Relaxed point defects in SrGa12O19 (P63/mmc)

Each is one defect in a periodic cell, named by the atoms that it adds and removes. Nearby atoms may have rearranged, and its site needn't be the most stable one. Unless it was free, the lattice is the bulk crystal's, which may come from another functional.

One interstitial Au atom (AuGa72O114Sr6, charge +2, atomic moments summing to 1 μB), loosely relaxed in r2SCAN:
193
Lattice="8.6981 5.0218 0 0 10.0436 0 0 0 22.7789" pbc="T T T"
Ga 5.803 6.62 0.559
Ga 0.048 6.671 0.552
Ga 2.858 11.692 0.552
O 4.411 10.757 1.034
O 7.194 10.756 1.032
O 5.804 8.399 1.098
O 0.003 3.3 1.232
O 2.894 3.421 1.211
O 4.267 5.729 1.212
O 7.339 5.73 1.215
O 1.572 5.77 1.208
O 2.906 8.325 1.232
O 0.015 8.443 1.212
O 1.336 10.792 1.212
O 5.803 13.364 1.194
Ga 5.805 11.652 2.074
Ga 4.327 9.136 2.401
Ga 7.279 9.133 2.4
Ga 1.43 4.144 2.458
Ga 4.37 4.137 2.478
Ga 2.937 6.669 2.458
Ga 8.676 6.667 2.469
Ga 1.477 9.167 2.465
Ga 7.238 14.186 2.484
O 5.804 10.005 3.116
O 4.332 12.425 3.27
O 7.281 12.426 3.264
O 1.357 2.519 3.434
O 2.905 4.974 3.443
O 1.559 7.537 3.432
O 4.338 7.517 3.405
O 7.271 7.516 3.41
O 2.917 9.964 3.41
O 8.688 9.964 3.405
O 5.8 4.863 3.489
O 0.003 9.995 3.451
Ga 2.775 1.62 4.299
Ga 0.134 6.645 4.289
Ga 5.801 6.67 4.317
Au 5.805 11.767 4.685
O 3.003 3.14 5.647
Ga 2.881 4.995 5.567
Ga 0.013 10.017 5.616
O 1.283 5.892 5.691
O 4.448 5.983 5.719
O 7.135 5.972 5.727
O 5.806 8.175 5.739
Sr 2.938 8.348 5.678
Sr 8.649 8.355 5.676
O 1.608 10.929 5.7
O 8.616 13.18 5.65
O 4.226 10.791 5.802
O 7.362 10.796 5.806
Sr 5.776 3.923 6.142
Ga 5.793 9.863 6.328
Ga 2.902 1.74 7.108
Ga 8.69 11.784 7.106
Ga 5.797 6.817 7.158
O 1.395 2.608 7.93
O 1.5 7.626 7.931
O 4.407 2.614 8.007
O 2.915 5.068 7.97
O 8.68 5.068 7.964
O 4.296 7.665 7.993
O 7.297 7.662 7.997
O 2.918 10.083 8.021
O 8.673 10.086 8.022
O 7.182 12.661 8
O 5.796 10.087 8.14
O 5.795 5.159 8.154
Ga 0.01 1.741 8.904
Ga 1.442 4.245 8.894
Ga 2.888 6.76 8.903
Ga 1.454 9.263 8.897
Ga 4.336 4.247 9.008
Ga 7.255 4.249 9.001
Ga 5.796 11.836 9.021
Ga 4.281 9.246 9.056
Ga 7.312 9.246 9.055
O 1.347 0.84 10.187
O 0.024 3.393 10.167
O 5.796 3.419 10.194
O 2.883 3.512 10.204
O 1.544 5.862 10.189
O 4.221 5.87 10.227
O 7.37 5.87 10.223
O 2.87 8.414 10.167
O 0.007 8.537 10.2
O 5.795 8.526 10.243
O 4.449 10.885 10.245
O 7.139 10.888 10.244
Ga 2.883 1.728 10.813
Ga 5.795 6.724 10.811
Ga 0.007 6.753 10.81
Ga 0.016 0.056 11.422
Ga 2.871 5.076 11.423
Ga 5.794 10.087 11.465
Ga 5.794 3.386 12.098
Ga 2.892 8.401 12.07
Ga 8.697 8.402 12.069
O 0.002 1.593 12.612
O 1.544 4.281 12.604
O 4.23 4.276 12.599
O 7.358 4.276 12.598
O 2.888 6.614 12.613
O 1.346 9.303 12.602
O 4.442 9.293 12.62
O 7.146 9.294 12.619
O 5.794 11.637 12.633
O 2.892 1.703 12.67
O 5.795 6.717 12.67
O 8.696 11.748 12.668
Ga 1.457 0.868 13.915
Ga 2.895 3.356 13.903
Ga 1.433 5.891 13.915
Ga 4.356 5.884 13.904
Ga 7.233 5.884 13.904
Ga 5.795 8.371 13.92
Ga 4.331 10.909 13.929
Ga 7.258 10.908 13.928
Ga 8.694 13.399 13.902
O 1.48 2.516 14.812
O 4.305 2.514 14.823
O 2.895 5.04 14.835
O 8.694 5.04 14.833
O 0 5.085 14.83
O 5.794 5.071 14.807
O 1.41 7.538 14.814
O 4.38 7.525 14.821
O 7.208 7.524 14.823
O 2.891 10.107 14.83
O 5.795 10.059 14.847
O 7.283 12.558 14.82
Ga 5.796 3.361 15.73
Ga 2.895 8.38 15.729
Ga 8.696 8.38 15.729
Ga 2.898 5.022 17.049
Sr 2.881 1.679 17.078
O 0.018 1.83 17.069
O 1.319 4.096 17.077
O 4.492 4.12 17.078
O 7.105 4.119 17.077
Ga 8.697 5.022 17.051
Sr 0.014 6.702 17.078
Sr 5.797 6.675 17.071
O 2.878 6.852 17.069
O 1.579 9.119 17.077
O 4.208 9.123 17.075
O 7.389 9.125 17.075
Ga 5.797 10.042 17.06
O 5.798 11.879 17.072
Ga 0.001 3.336 18.422
Ga 2.899 8.358 18.422
Ga 5.8 13.377 18.423
O 1.469 2.476 19.347
O 0.011 5.049 19.329
O 2.898 5 19.334
O 1.433 7.499 19.349
O 4.386 7.467 19.307
O 7.214 7.468 19.309
O 0.003 10.021 19.334
O 5.799 10.02 19.294
O 2.89 10.071 19.329
O 4.309 12.519 19.33
O 7.292 12.517 19.329
O 5.8 5.017 19.363
Ga 2.891 3.312 20.243
Ga 1.444 5.848 20.25
Ga 4.359 5.837 20.249
Ga 7.239 5.837 20.25
Ga 0.01 8.334 20.244
Ga 5.799 8.318 20.193
Ga 4.337 10.864 20.219
Ga 7.263 10.863 20.219
Ga 1.457 10.869 20.25
O 5.801 6.641 21.48
O 0.023 6.677 21.477
O 4.443 9.206 21.491
O 7.159 9.206 21.491
O 5.801 11.551 21.521
O 2.88 11.699 21.476
O 1.547 4.218 21.576
O 4.24 4.201 21.566
O 2.914 6.541 21.578
O 8.689 6.54 21.579
O 1.357 9.242 21.577
O 7.362 14.245 21.567
Ga 5.801 13.348 22.041
Ga 2.905 8.335 22.099
Ga 8.697 8.335 22.099
Ga 5.801 9.925 22.649
Ga 2.904 4.976 22.752
Ga 0.001 9.998 22.756

One interstitial Li atom (Ga72LiO114Sr6, charge +1), loosely relaxed in r2SCAN:
193
Lattice="8.6981 5.0218 0 0 10.0436 0 0 0 22.7789" pbc="T T T"
Ga 2.904 5.01 0
Ga 8.692 15.054 0.001
Ga 2.868 1.677 0.587
Ga 0.03 6.699 0.587
Ga 5.798 6.662 0.602
O 4.424 10.809 1.1
O 7.172 10.81 1.099
O 1.34 0.775 1.213
O 5.798 3.366 1.207
O 2.898 3.452 1.22
O 1.559 5.797 1.212
O 4.251 5.78 1.221
O 7.345 5.78 1.221
O 0 8.474 1.221
O 5.797 8.455 1.157
O 2.9 8.36 1.254
O 8.695 8.361 1.253
Ga 5.799 11.738 2.209
Ga 1.427 4.177 2.491
Ga 4.359 4.158 2.516
Ga 2.909 6.704 2.494
Ga 8.689 6.704 2.493
Ga 1.47 9.197 2.492
Ga 4.338 9.191 2.455
Ga 7.257 9.19 2.454
Ga 7.236 14.203 2.517
O 5.798 10.085 3.248
O 1.395 2.537 3.444
O 1.502 7.557 3.443
O 4.317 7.56 3.434
O 7.28 7.558 3.432
O 2.915 10 3.417
O 8.68 10 3.416
O 4.44 12.511 3.39
O 7.154 12.513 3.392
O 2.896 5.011 3.453
O 5.797 4.951 3.457
O 0.002 10.033 3.454
Ga 2.9 1.675 4.306
Ga 5.798 6.699 4.33
Ga 8.695 11.718 4.307
Li 5.79 11.476 4.457
O 2.965 3.179 5.674
Ga 2.873 5.025 5.657
O 1.246 5.892 5.691
O 4.48 5.94 5.712
O 7.113 5.933 5.712
Sr 2.922 8.393 5.668
Sr 8.67 8.394 5.668
Ga 0.026 10.047 5.658
O 1.648 10.921 5.691
O 4.328 10.973 5.707
O 7.265 10.978 5.708
O 8.641 13.223 5.675
O 5.807 8.201 5.751
Sr 5.799 3.61 5.89
Ga 5.799 9.958 6.201
Ga 2.925 1.696 7.062
Ga 5.799 6.724 7.103
Ga 8.672 11.739 7.063
O 0 0.013 7.944
O 1.407 2.559 7.93
O 2.901 5.035 7.944
O 1.495 7.579 7.929
O 4.405 2.553 7.99
O 5.799 5.007 8.003
O 4.311 7.59 7.987
O 7.288 7.588 7.989
O 2.933 10.02 7.973
O 8.664 10.02 7.975
O 7.194 12.598 7.99
O 5.799 10.048 8.079
Ga 0.015 1.699 8.884
Ga 1.436 4.199 8.875
Ga 4.348 4.199 8.931
Ga 7.25 4.201 8.931
Ga 2.888 6.721 8.884
Ga 1.464 9.219 8.875
Ga 4.308 9.198 8.999
Ga 7.29 9.197 8.999
Ga 5.8 11.776 8.984
O 0.015 3.359 10.145
O 2.885 8.381 10.145
O 1.352 0.798 10.174
O 5.799 3.371 10.16
O 2.89 3.479 10.183
O 1.548 5.82 10.174
O 4.243 5.817 10.189
O 7.355 5.817 10.19
O 0.01 8.501 10.183
O 5.799 8.491 10.231
O 4.446 10.842 10.226
O 7.151 10.843 10.226
Ga 2.887 1.697 10.789
Ga 0.012 6.718 10.789
Ga 5.799 6.692 10.792
Ga 0.009 0.016 11.395
Ga 2.89 5.038 11.395
Ga 5.798 10.057 11.435
Ga 0.002 3.357 12.043
Ga 2.897 8.379 12.042
Ga 5.798 3.36 12.054
O 0.001 1.567 12.592
O 1.548 4.258 12.591
O 4.241 4.253 12.589
O 7.355 4.253 12.59
O 2.898 6.589 12.592
O 1.35 9.28 12.591
O 4.446 9.272 12.608
O 7.151 9.273 12.608
O 5.798 11.614 12.613
O 2.894 1.686 12.658
O 0.004 6.708 12.658
O 5.798 6.698 12.661
Ga 1.459 0.853 13.899
Ga 2.897 3.345 13.894
Ga 1.438 5.874 13.898
Ga 4.358 5.87 13.896
Ga 7.237 5.869 13.896
Ga 0 8.366 13.894
Ga 5.798 8.361 13.908
Ga 4.335 10.896 13.91
Ga 7.261 10.896 13.91
O 0 0.007 14.827
O 1.481 2.501 14.809
O 4.308 2.5 14.818
O 2.898 5.029 14.827
O 0.003 5.074 14.822
O 5.798 5.062 14.807
O 1.416 7.523 14.808
O 4.384 7.513 14.819
O 7.211 7.513 14.818
O 5.798 10.049 14.837
O 2.895 10.096 14.823
O 7.288 12.544 14.819
Ga -0.001 3.352 15.726
Ga 5.798 3.352 15.727
Ga 2.898 8.374 15.726
Sr 2.887 1.678 17.083
O 0.011 1.833 17.079
O 1.316 4.099 17.082
O 4.491 4.117 17.083
O 7.105 4.118 17.083
Ga 2.898 5.023 17.083
Ga 8.697 5.023 17.083
Sr 0.012 6.701 17.083
Sr 5.798 6.681 17.081
O 2.885 6.855 17.079
O 1.581 9.12 17.082
O 4.207 9.127 17.082
O 7.388 9.126 17.082
Ga 5.798 10.044 17.083
O 5.798 11.88 17.081
Ga 2.899 8.366 18.437
Ga 8.697 8.367 18.438
Ga 5.798 13.388 18.438
O 4.306 2.488 19.344
O 2.895 5.017 19.342
O 0.006 5.062 19.344
O 4.386 7.491 19.332
O 7.209 7.491 19.333
O 0.002 10.039 19.342
O 5.798 10.036 19.319
O 2.891 10.084 19.343
O 7.289 12.532 19.343
O 1.476 2.488 19.354
O 5.798 5.044 19.367
O 1.422 7.51 19.355
Ga 5.797 8.34 20.239
Ga 7.261 10.881 20.25
Ga 2.891 3.33 20.267
Ga 1.439 5.862 20.273
Ga 4.358 5.857 20.272
Ga 7.237 5.857 20.272
Ga 0.006 8.351 20.267
Ga 1.458 10.884 20.274
Ga 4.334 10.881 20.25
O 2.886 1.674 21.5
O 0.011 6.695 21.499
O 5.798 6.675 21.508
O 4.445 9.24 21.534
O 7.151 9.241 21.534
O 5.798 11.587 21.544
O 1.548 4.239 21.586
O 4.238 4.232 21.573
O 2.904 6.57 21.584
O 8.692 6.57 21.584
O 1.35 9.261 21.586
O 7.358 14.275 21.573
Ga 2.901 8.362 22.135
Ga 8.695 8.362 22.135
Ga 5.798 13.384 22.083
Ga 5.798 9.991 22.709

One interstitial Li atom (Ga72LiO114Sr6, charge -1), relaxed in r2SCAN:
193
Lattice="8.6981 5.0218 0 0 10.0436 0 0 0 22.7789" pbc="T T T"
Ga 2.896 5.023 -0.001
Ga 8.663 5.023 0
Li 2.632 10.038 0.016
Ga 5.801 10.043 -0.001
Ga 5.803 6.73 0.606
Ga 8.686 11.754 0.605
Ga 2.949 1.948 0.729
O 1.403 0.835 1.177
O 7.363 5.842 1.217
O 1.554 5.863 1.203
O 4.238 5.862 1.204
O 2.895 8.432 1.193
O 5.799 8.526 1.226
O 4.413 10.86 1.191
O 7.128 10.86 1.214
O 8.694 13.553 1.229
O 0.008 3.389 1.29
O 5.786 3.392 1.29
O 2.898 3.641 1.316
Ga 7.238 4.224 2.512
Ga 2.895 6.769 2.481
Ga 8.696 6.766 2.502
Ga 1.447 9.245 2.524
Ga 4.337 9.246 2.504
Ga 7.252 9.244 2.504
Ga 5.802 11.784 2.501
Ga 1.419 4.267 2.554
Ga 4.372 4.271 2.557
O 1.413 2.586 3.439
O 4.376 2.582 3.428
O 1.492 7.603 3.443
O 4.299 7.607 3.438
O 2.896 10.038 3.438
O 0.001 0.06 3.462
O 5.814 5.034 3.466
O 2.894 5.104 3.502
O 7.291 7.61 3.457
O 5.79 10.097 3.462
O 8.674 10.055 3.462
O 7.199 12.632 3.461
Ga 2.897 1.721 4.343
Ga 5.798 6.756 4.346
Ga 8.692 11.774 4.349
Ga 2.897 5.068 5.644
Ga 5.796 10.086 5.625
O 1.588 0.959 5.705
O 2.902 3.232 5.708
Sr 5.802 3.377 5.715
Ga 8.697 5.065 5.668
O 1.303 5.979 5.712
O 4.488 5.986 5.71
O 7.115 5.991 5.715
O 0.005 8.254 5.71
O 5.792 8.254 5.707
Sr 2.902 8.402 5.702
Sr 8.691 8.398 5.711
O 4.207 11.002 5.7
O 7.374 11.015 5.712
Ga 2.9 1.704 7.062
Ga 0 6.721 7.067
Ga 5.797 6.723 7.066
O 0 0.022 7.97
O 1.41 2.554 7.97
O 4.389 2.553 7.971
O 2.899 5.043 7.972
O 5.799 4.998 7.97
O 1.488 7.575 7.973
O 4.311 7.575 7.974
O 7.286 7.576 7.974
O 2.899 10.023 7.968
O 8.697 10.021 7.971
O 5.798 10.065 7.974
O 7.211 12.598 7.974
Ga 0 1.707 8.898
Ga 1.439 4.198 8.892
Ga 4.359 4.197 8.893
Ga 7.238 4.198 8.896
Ga 2.9 6.728 8.897
Ga 1.462 9.22 8.892
Ga 4.339 9.22 8.891
Ga 7.257 9.22 8.894
Ga 5.799 11.748 8.896
O 0.001 3.36 10.131
O 5.798 3.361 10.131
O 2.899 8.384 10.131
O 1.349 0.791 10.192
O 2.899 3.468 10.191
O 1.55 5.812 10.194
O 4.249 5.812 10.194
O 7.349 5.812 10.194
O 0.001 8.492 10.192
O 5.799 8.491 10.193
O 4.449 10.834 10.194
O 7.149 10.835 10.194
Ga 2.9 1.68 10.768
Ga 0 6.703 10.768
Ga 5.798 6.703 10.768
Ga 0.002 0 11.389
Ga 2.9 5.022 11.389
Ga 5.799 10.044 11.389
Ga 0.001 3.341 12.009
Ga 2.901 8.363 12.01
Ga 5.799 13.384 12.01
O 0.002 1.552 12.586
O 1.551 4.231 12.584
O 4.25 4.232 12.584
O 2.9 6.575 12.587
O 0.002 6.684 12.647
O 5.799 6.683 12.647
O 1.35 9.253 12.585
O 4.45 9.253 12.585
O 7.15 9.253 12.583
O 5.8 11.597 12.585
O 2.9 11.704 12.647
O 7.35 14.275 12.585
Ga 2.9 3.316 13.881
Ga 1.44 5.846 13.886
Ga 4.36 5.847 13.885
Ga 7.239 5.846 13.882
Ga 0.001 8.337 13.88
Ga 5.8 8.339 13.881
Ga 1.463 10.867 13.885
Ga 4.34 10.867 13.887
Ga 7.258 10.867 13.884
O 1.489 2.468 14.805
O 0 5.045 14.808
O 2.901 5 14.806
O 5.801 5.045 14.808
O 1.411 7.49 14.808
O 4.39 7.49 14.807
O 7.212 7.489 14.804
O 0.002 10.022 14.808
O 5.8 10.022 14.804
O 2.901 10.065 14.811
O 4.312 12.512 14.804
O 7.287 12.511 14.804
Ga 0.001 3.322 15.711
Ga 2.902 8.34 15.716
Ga 5.799 13.365 15.712
O 0.009 1.79 17.068
O 1.309 4.062 17.067
O 4.493 4.058 17.067
Ga 2.901 4.976 17.133
Sr 5.804 6.668 17.062
O 2.906 6.812 17.07
O 1.593 9.085 17.073
O 4.212 9.084 17.078
O 7.38 9.073 17.066
Ga 0.003 10.001 17.112
Sr 2.903 11.685 17.077
Sr 8.693 11.69 17.067
O 5.797 11.833 17.072
O 7.12 14.097 17.064
Ga 5.8 10.002 17.154
Ga 2.901 8.323 18.435
Ga 8.697 8.313 18.43
Ga 5.803 13.331 18.432
O 1.497 2.441 19.336
O 2.901 4.94 19.276
O 5.818 5.01 19.313
O 1.419 7.458 19.341
O 4.381 7.461 19.349
O 7.203 7.456 19.317
O 0.008 9.984 19.317
O 2.9 10.049 19.34
O 5.797 9.99 19.314
O 8.679 10.032 19.316
O 4.304 12.481 19.341
O 7.297 12.478 19.321
Ga 1.424 5.776 20.223
Ga 4.377 5.774 20.223
Ga 2.9 3.275 20.295
Ga 7.242 5.819 20.265
Ga 0.003 8.3 20.277
Ga 5.806 8.304 20.276
Ga 1.454 10.842 20.258
Ga 4.342 10.841 20.273
Ga 7.257 10.844 20.275
O 2.9 6.404 21.462
O 8.697 6.535 21.549
O 0.012 6.654 21.488
O 5.791 6.651 21.488
O 1.558 4.182 21.573
O 4.242 4.179 21.576
O 1.406 9.21 21.602
O 4.421 9.228 21.584
O 7.133 9.226 21.565
O 5.802 11.561 21.551
O 2.898 11.654 21.583
O 7.368 14.248 21.56
Ga 2.955 8.1 22.041
Ga 8.692 8.334 22.172
Ga 5.81 13.357 22.172

One interstitial Li atom (Ga72LiO114Sr6, atomic moments summing to 0.8 μB), relaxed in r2SCAN:
193
Lattice="8.6981 5.0218 0 0 10.0436 0 0 0 22.7789" pbc="T T T"
Ga 2.897 5.022 0
Ga 8.669 5.023 0
Li 2.652 10.037 0.015
Ga 5.8 10.044 -0.001
Ga 5.805 6.724 0.612
Ga 8.688 11.747 0.61
Ga 2.944 1.935 0.75
O 1.406 0.829 1.171
O 7.363 5.838 1.209
O 1.553 5.857 1.197
O 4.242 5.857 1.196
O 2.897 8.417 1.169
O 5.799 8.519 1.216
O 4.41 10.856 1.182
O 7.131 10.857 1.206
O 8.696 13.546 1.219
O 0.008 3.382 1.278
O 5.788 3.384 1.276
O 2.899 3.631 1.301
Ga 7.239 4.218 2.51
Ga 2.897 6.76 2.479
Ga 8.695 6.76 2.502
Ga 1.448 9.235 2.52
Ga 4.34 9.236 2.5
Ga 7.253 9.238 2.502
Ga 5.804 11.777 2.502
Ga 1.422 4.262 2.553
Ga 4.372 4.264 2.555
O 0.003 0.052 3.441
O 1.422 2.576 3.417
O 4.369 2.571 3.406
O 5.815 5.031 3.45
O 1.491 7.593 3.426
O 4.304 7.597 3.422
O 7.289 7.602 3.443
O 2.897 10.032 3.417
O 5.79 10.09 3.444
O 8.676 10.052 3.447
O 7.204 12.624 3.447
O 2.897 5.096 3.487
Ga 2.897 1.712 4.341
Ga 5.799 6.749 4.348
Ga 8.694 11.768 4.349
Ga 0 0.035 5.7
O 1.589 0.951 5.694
O 2.903 3.223 5.7
Sr 5.804 3.372 5.728
Ga 2.898 5.06 5.68
O 1.303 5.972 5.704
O 4.489 5.977 5.703
O 7.116 5.983 5.707
O 0.006 8.246 5.704
O 5.793 8.247 5.701
Sr 2.901 8.394 5.713
Sr 8.69 8.393 5.724
Ga 5.797 10.08 5.661
O 4.206 10.995 5.69
O 7.376 11.007 5.704
Ga 2.9 1.696 7.063
Ga 0 6.714 7.07
Ga 5.798 6.715 7.069
O 0.001 0.016 7.962
O 1.408 2.549 7.963
O 4.391 2.548 7.964
O 2.9 5.038 7.964
O 5.8 4.99 7.966
O 1.491 7.57 7.968
O 4.309 7.571 7.968
O 7.287 7.571 7.969
O 2.899 10.015 7.961
O 8.697 10.012 7.966
O 5.798 10.06 7.965
O 7.21 12.594 7.969
Ga 0 1.702 8.898
Ga 1.439 4.192 8.894
Ga 4.36 4.191 8.895
Ga 7.238 4.192 8.899
Ga 2.9 6.723 8.898
Ga 1.462 9.214 8.894
Ga 4.339 9.215 8.892
Ga 7.257 9.214 8.896
Ga 5.8 11.744 8.897
O 0.001 3.356 10.13
O 5.799 3.357 10.13
O 2.899 8.38 10.13
O 1.35 0.788 10.189
O 2.899 3.467 10.189
O 1.55 5.809 10.191
O 4.249 5.809 10.19
O 7.349 5.809 10.191
O 0.001 8.49 10.189
O 5.798 8.489 10.19
O 4.449 10.831 10.19
O 7.149 10.832 10.191
Ga 2.9 1.678 10.769
Ga 0 6.701 10.768
Ga 5.798 6.701 10.768
Ga 0.002 0 11.389
Ga 2.899 5.022 11.389
Ga 5.798 10.044 11.389
Ga 0.001 3.343 12.01
Ga 2.9 8.365 12.01
Ga 5.799 13.386 12.01
O 0.002 1.554 12.588
O 1.551 4.234 12.587
O 4.249 4.235 12.587
O 2.9 6.577 12.589
O 0.001 6.687 12.648
O 5.799 6.687 12.648
O 1.35 9.256 12.588
O 4.449 9.256 12.588
O 7.149 9.256 12.586
O 5.799 11.598 12.588
O 2.899 11.707 12.648
O 7.349 14.278 12.587
Ga 2.9 3.321 13.88
Ga 1.439 5.852 13.884
Ga 4.36 5.853 13.883
Ga 7.239 5.852 13.88
Ga 0 8.342 13.88
Ga 5.799 8.344 13.881
Ga 1.462 10.873 13.884
Ga 4.339 10.872 13.886
Ga 7.257 10.873 13.882
O 1.49 2.473 14.811
O 2.9 5.006 14.815
O -0.001 5.053 14.812
O 5.8 5.054 14.812
O 1.409 7.495 14.814
O 4.391 7.495 14.814
O 7.21 7.493 14.809
O 0.001 10.027 14.816
O 5.799 10.027 14.813
O 2.899 10.072 14.816
O 4.31 12.517 14.81
O 7.288 12.516 14.81
Ga 0.001 3.33 15.709
Ga 2.901 8.347 15.715
Ga 5.798 13.372 15.71
O 0.008 1.797 17.074
O 1.307 4.071 17.074
O 4.492 4.066 17.074
Ga 2.9 4.984 17.097
Sr 5.804 6.672 17.05
O 2.904 6.82 17.079
O 1.592 9.092 17.084
O 4.209 9.092 17.088
O 7.379 9.08 17.074
Ga 0.002 10.009 17.08
Ga 5.798 10.008 17.119
Sr 2.901 11.693 17.065
Sr 8.691 11.694 17.053
O 5.796 11.84 17.077
O 7.119 14.106 17.072
Ga 2.9 8.332 18.437
Ga 8.696 8.319 18.429
Ga 5.801 13.338 18.43
O 2.9 4.948 19.292
O 5.818 5.013 19.329
O 7.207 7.464 19.333
O 0.007 9.992 19.338
O 5.794 9.998 19.333
O 8.678 10.035 19.331
O 7.291 12.486 19.334
O 1.493 2.45 19.352
O 1.426 7.469 19.364
O 4.372 7.472 19.372
O 2.899 10.054 19.362
O 4.306 12.491 19.356
Ga 1.424 5.782 20.225
Ga 4.375 5.78 20.223
Ga 2.899 3.284 20.298
Ga 7.242 5.826 20.268
Ga 5.806 8.311 20.276
Ga 1.452 10.852 20.262
Ga 4.343 10.851 20.277
Ga 7.255 10.85 20.275
Ga 8.697 13.328 20.277
O 2.901 6.413 21.478
O 0.01 6.662 21.501
O 5.79 6.66 21.502
O 1.555 4.188 21.581
O 4.244 4.185 21.583
O 8.697 6.543 21.56
O 1.409 9.216 21.609
O 4.414 9.232 21.593
O 7.133 9.231 21.573
O 5.801 11.569 21.562
O 2.898 11.669 21.608
O 7.365 14.251 21.57
Ga 2.948 8.111 22.021
Ga 8.691 8.341 22.167
Ga 5.809 13.364 22.166

One interstitial H atom (Ga72HO114Sr6, charge +1), loosely relaxed in r2SCAN:
193
Lattice="8.6981 5.0218 0 0 10.0436 0 0 0 22.7789" pbc="T T T"
Ga 5.798 10.026 0.003
Ga 8.695 15.047 0.001
Ga 5.804 6.677 0.613
Ga 2.898 11.683 0.604
Ga 8.69 11.698 0.613
O 2.897 3.428 1.161
O 1.541 5.778 1.184
O 4.255 5.779 1.183
O 7.35 5.783 1.218
O 5.808 8.463 1.213
O 1.357 10.786 1.218
O 4.439 10.787 1.221
O 7.145 10.805 1.22
O 8.686 13.485 1.212
O 2.899 8.332 1.257
O 8.696 8.345 1.26
O 5.797 13.366 1.261
Ga 1.427 4.148 2.443
Ga 4.371 4.152 2.44
Ga 0.005 1.668 2.494
Ga 2.898 6.661 2.491
Ga 1.449 9.141 2.472
Ga 4.349 9.14 2.474
Ga 7.262 9.191 2.504
Ga 5.789 11.712 2.498
Ga 7.234 14.21 2.503
O 1.444 2.501 3.418
O 2.899 4.949 3.357
O 0.013 4.953 3.44
O 5.786 4.954 3.438
O 1.484 7.508 3.421
O 4.311 7.507 3.422
O 7.304 7.546 3.443
O 0.015 10.026 3.448
O 5.783 10.026 3.45
O 4.352 12.55 3.422
O 7.19 12.567 3.444
O 2.899 9.883 3.45
Ga 5.803 6.691 4.329
Ga 2.899 11.573 4.255
Ga 8.692 11.713 4.329
H 2.911 3.815 4.607
O 2.888 3.474 5.551
Ga 0.015 0.03 5.662
O 1.605 1.006 5.692
Sr 5.83 3.412 5.681
O 7.101 5.941 5.697
O 1.309 5.995 5.749
O 0.017 8.239 5.696
O 5.766 8.237 5.696
Sr 2.907 8.344 5.661
Sr 8.684 8.431 5.677
Ga 5.786 10.073 5.665
O 4.191 11.046 5.693
O 7.396 10.96 5.699
O 4.492 5.983 5.75
Ga 2.898 5.24 6.159
Ga 5.816 6.73 7.079
Ga 2.903 11.632 7.109
Ga 8.686 11.754 7.08
O 0.015 0.02 7.939
O 1.452 2.573 7.927
O 4.355 2.573 7.928
O 7.319 7.589 7.943
O 2.903 9.947 7.95
O 5.79 10.064 7.939
O 7.186 12.608 7.948
O 0.018 4.999 7.981
O 5.79 5 7.984
O 2.903 5.052 8.041
O 1.496 7.549 7.998
O 4.31 7.548 8
Ga 0.022 1.706 8.875
Ga 7.243 4.203 8.892
Ga 1.451 9.201 8.907
Ga 4.355 9.2 8.908
Ga 7.261 9.227 8.889
Ga 5.784 11.749 8.88
Ga 1.421 4.184 8.96
Ga 4.386 4.185 8.96
Ga 2.902 6.757 8.999
O 0.014 3.352 10.131
O 5.791 3.352 10.134
O 1.358 0.795 10.167
O 2.903 3.47 10.201
O 1.551 5.813 10.221
O 4.255 5.812 10.222
O 7.358 5.821 10.175
O 2.903 8.393 10.158
O 5.815 8.498 10.18
O 4.446 10.839 10.168
O 7.147 10.842 10.174
O 8.689 13.521 10.181
Ga 2.901 1.676 10.792
Ga 5.815 6.712 10.784
Ga 8.688 11.733 10.784
Ga 0.001 0.017 11.391
Ga 2.902 5.026 11.428
Ga 5.804 10.059 11.389
Ga 0.003 3.353 12.034
Ga 5.798 3.353 12.036
Ga 2.902 8.376 12.054
O 0.007 1.565 12.585
O 1.552 4.243 12.604
O 4.251 4.245 12.605
O 7.347 4.254 12.582
O 2.901 6.586 12.607
O 1.346 9.274 12.585
O 4.457 9.274 12.584
O 7.153 9.276 12.581
O 5.798 11.607 12.585
O 2.901 1.677 12.658
O 5.805 6.704 12.655
O 8.697 11.726 12.654
Ga 1.461 0.845 13.897
Ga 2.9 3.337 13.914
Ga 1.44 5.869 13.909
Ga 4.362 5.869 13.909
Ga 7.239 5.87 13.894
Ga 5.803 8.363 13.891
Ga 4.341 10.889 13.897
Ga 7.262 10.892 13.894
Ga 8.696 13.384 13.891
O -0.001 0.003 14.821
O 1.487 2.487 14.823
O 2.901 5.025 14.836
O 5.803 5.07 14.822
O 1.412 7.52 14.815
O 4.39 7.519 14.816
O 7.219 7.519 14.805
O 5.803 10.047 14.821
O 2.901 10.08 14.807
O 8.697 10.091 14.821
O 4.315 12.532 14.821
O 7.28 12.542 14.807
Ga 0 3.349 15.731
Ga 5.8 3.35 15.732
Ga 2.901 8.371 15.731
O 1.31 4.101 17.09
O 4.49 4.101 17.091
Ga 2.899 5.018 17.11
Sr 5.808 6.697 17.091
O 2.9 6.854 17.089
O 8.688 6.852 17.09
O 1.592 9.132 17.089
O 4.21 9.13 17.089
O 7.383 9.119 17.09
Ga 0 10.042 17.104
Ga 5.799 10.042 17.1
Sr 2.901 11.706 17.092
Sr 8.691 11.719 17.091
O 5.807 11.874 17.09
O 7.117 14.139 17.09
Ga 2.899 8.363 18.45
Ga 8.697 8.365 18.451
Ga 5.798 13.387 18.452
O 2.898 5.011 19.341
O 1.485 2.476 19.354
O 5.801 5.06 19.358
O 1.408 7.503 19.355
O 4.387 7.503 19.357
O 7.215 7.505 19.367
O 5.798 10.034 19.354
O 2.899 10.072 19.365
O 8.693 10.081 19.358
O 4.312 12.52 19.356
O 7.279 12.526 19.367
O 8.697 15.056 19.353
Ga 2.898 3.322 20.273
Ga 1.436 5.856 20.274
Ga 4.36 5.856 20.275
Ga 7.237 5.857 20.284
Ga 5.798 8.346 20.283
Ga 1.46 10.876 20.282
Ga 4.336 10.875 20.282
Ga 7.257 10.879 20.284
Ga 8.696 13.368 20.282
O 5.802 6.686 21.52
O 2.898 11.696 21.514
O 8.692 11.707 21.521
O 0.003 1.543 21.591
O 1.547 4.228 21.568
O 4.25 4.229 21.569
O 2.897 6.564 21.57
O 1.346 9.247 21.587
O 4.45 9.248 21.589
O 7.148 9.255 21.589
O 5.794 11.586 21.594
O 7.345 14.276 21.587
Ga 0.001 3.336 22.142
Ga 2.898 8.349 22.144
Ga 5.795 13.379 22.142
Ga 2.898 5.004 22.759
